Relaxed crystal structures

RbCo3H6 (C2/m), relaxed in r2SCAN:
{"group": "C2/m", "cell": {"a": 4.426, "b": 7.66, "c": 6.663, "beta": 101.54}, "sites": [["Rb", "2a", 0, 0, 0], ["Co", "2d", 0, 0.5, 0.5], ["Co", "4h", 0, 0.1674, 0.5], ["H", "4i", 0.2104, 0, 0.6371], ["H", "8j", 0.2076, 0.3324, 0.6405]]}

RbCo2As2 (I4/mmm), relaxed in r2SCAN:
{"group": "I4/mmm", "cell": {"a": 3.757, "c": 14.315}, "sites": [["Rb", "2a", 0, 0, 0], ["Co", "4d", 0, 0.5, 0.25], ["As", "4e", 0, 0, 0.3412]]}

RbCoH3 (Pm-3m), relaxed in r2SCAN:
{"group": "Pm-3m", "cell": {"a": 3.774}, "sites": [["Rb", "1a", 0, 0, 0], ["Co", "1b", 0.5, 0.5, 0.5], ["H", "3c", 0, 0.5, 0.5]]}

RbCo2H6 (Fd-3m), relaxed in r2SCAN:
{"group": "Fd-3m", "origin": 2, "cell": {"a": 8.478}, "sites": [["Rb", "8b", 0.375, 0.375, 0.375], ["Co", "16c", 0, 0, 0], ["H", "48f", 0.3207, 0.125, 0.125]]}

RbCoNiH6 (Imma), relaxed in r2SCAN:
{"group": "Imma", "cell": {"a": 6.131, "b": 5.909, "c": 8.576}, "sites": [["Rb", "4e", 0, 0.25, 0.624], ["Co", "4a", 0, 0, 0], ["Ni", "4c", 0.25, 0.25, 0.25], ["H", "4e", 0, 0.25, 0.9269], ["H", "4e", 0, 0.25, 0.3166], ["H", "16j", 0.189, 0.0526, 0.1218]]}

RbMnCoH6 (Imma), relaxed in r2SCAN:
{"group": "Imma", "cell": {"a": 6.389, "b": 6.296, "c": 8.795}, "sites": [["Rb", "4e", 0, 0.25, 0.6369], ["Co", "4a", 0, 0, 0], ["Mn", "4c", 0.25, 0.25, 0.25], ["H", "4e", 0, 0.25, 0.949], ["H", "4e", 0, 0.25, 0.3387], ["H", "16j", 0.1799, 0.0279, 0.1204]]}

RbMnCoH5 (Imma), relaxed in r2SCAN:
{"group": "Imma", "cell": {"a": 6.497, "b": 6.295, "c": 8.956}, "sites": [["Rb", "4e", 0, 0.25, 0.6363], ["Co", "4a", 0, 0, 0], ["Mn", "4c", 0.25, 0.25, 0.25], ["H", "4e", 0, 0.25, 0.3425], ["H", "16j", 0.176, 0.0242, 0.1201]]}

RbVCoH6 (C2/m), relaxed in r2SCAN:
{"group": "C2/m", "cell": {"a": 10.628, "b": 6.304, "c": 6.327, "beta": 125.02}, "sites": [["Rb", "4i", 0.3885, 0, 0.6371], ["V", "2a", 0, 0, 0], ["V", "2c", 0, 0, 0.5], ["Co", "4e", 0.25, 0.25, 0], ["H", "4i", 0.0963, 0, 0.3424], ["H", "4i", 0.2879, 0, 0.0575], ["H", "8j", 0.1221, 0.2337, 0.0485], ["H", "8j", 0.1349, 0.2221, 0.7026]]}

Rb2Mn2Co2H13 (Imm2), relaxed in r2SCAN:
{"group": "Imm2", "cell": {"a": 6.175, "b": 6.429, "c": 8.791}, "sites": [["Rb", "2a", 0, 0, 0.63], ["Rb", "2b", 0, 0.5, 0.3732], ["Co", "4d", 0, 0.2477, -0.0032], ["Mn", "4c", 0.2284, 0, 0.2447], ["H", "2a", 0, 0, 0.9406], ["H", "2b", 0, 0.5, 0.0502], ["H", "4d", 0, 0.127, 0.3089], ["H", "2b", 0, 0.5, 0.6748], ["H", "8e", 0.2013, 0.2092, 0.1054], ["H", "8e", 0.1813, 0.2874, 0.8743]]}

Rb2Mn2Co2H13 (Cm), relaxed in r2SCAN:
{"group": "Cm", "cell": {"a": 10.991, "b": 6.268, "c": 6.465, "beta": 125.61}, "sites": [["Rb", "2a", 0, 0, 0], ["Rb", "2a", 0.225, 0, 0.7319], ["Mn", "2a", 0.6014, 0, 0.839], ["Mn", "2a", 0.6179, 0, 0.3551], ["Co", "4b", 0.3582, 0.2608, 0.3576], ["H", "2a", 0.3316, 0, 0.3251], ["H", "2a", 0.5154, 0, 0.0119], ["H", "2a", 0.7035, 0, 0.6956], ["H", "2a", 0.8472, 0, 0.4425], ["H", "2a", 0.911, 0, 0.3336], ["H", "4b", 0.2336, 0.2499, 0.4003], ["H", "4b", 0.2375, 0.2771, 0.0647], ["H", "4b", 0.4787, 0.2254, 0.3068], ["H", "4b", 0.479, 0.2356, 0.6496]]}

Rb2Co3Pd14 (R-3m), relaxed in r2SCAN:
{"group": "R-3m", "cell": {"a": 9.228, "c": 13.114}, "sites": [["Rb", "6c", 0, 0, 0.3613], ["Pd", "6c", 0, 0, 0.1014], ["Co", "9d", 0.5, 0, 0.5], ["Pd", "18f", 0.2875, 0, 0], ["Pd", "18h", 0.5106, 0.4894, 0.1479]]}

RbCoPd4 (Cmmm), relaxed in r2SCAN:
{"group": "Cmmm", "cell": {"a": 5.727, "b": 9.174, "c": 4.282}, "sites": [["Rb", "2a", 0, 0, 0], ["Co", "2c", 0.5, 0, 0.5], ["Pd", "4i", 0, 0.3471, 0], ["Pd", "4f", 0.25, 0.25, 0.5]]}

Rb2MnCoH6 (I4/mmm), relaxed in r2SCAN:
{"group": "I4/mmm", "cell": {"a": 5.171, "c": 9.424}, "sites": [["Rb", "4d", 0, 0.5, 0.25], ["Mn", "2a", 0, 0, 0], ["Co", "2b", 0, 0, 0.5], ["H", "4e", 0, 0, 0.3309], ["H", "8h", 0.2628, 0.2628, 0]]}
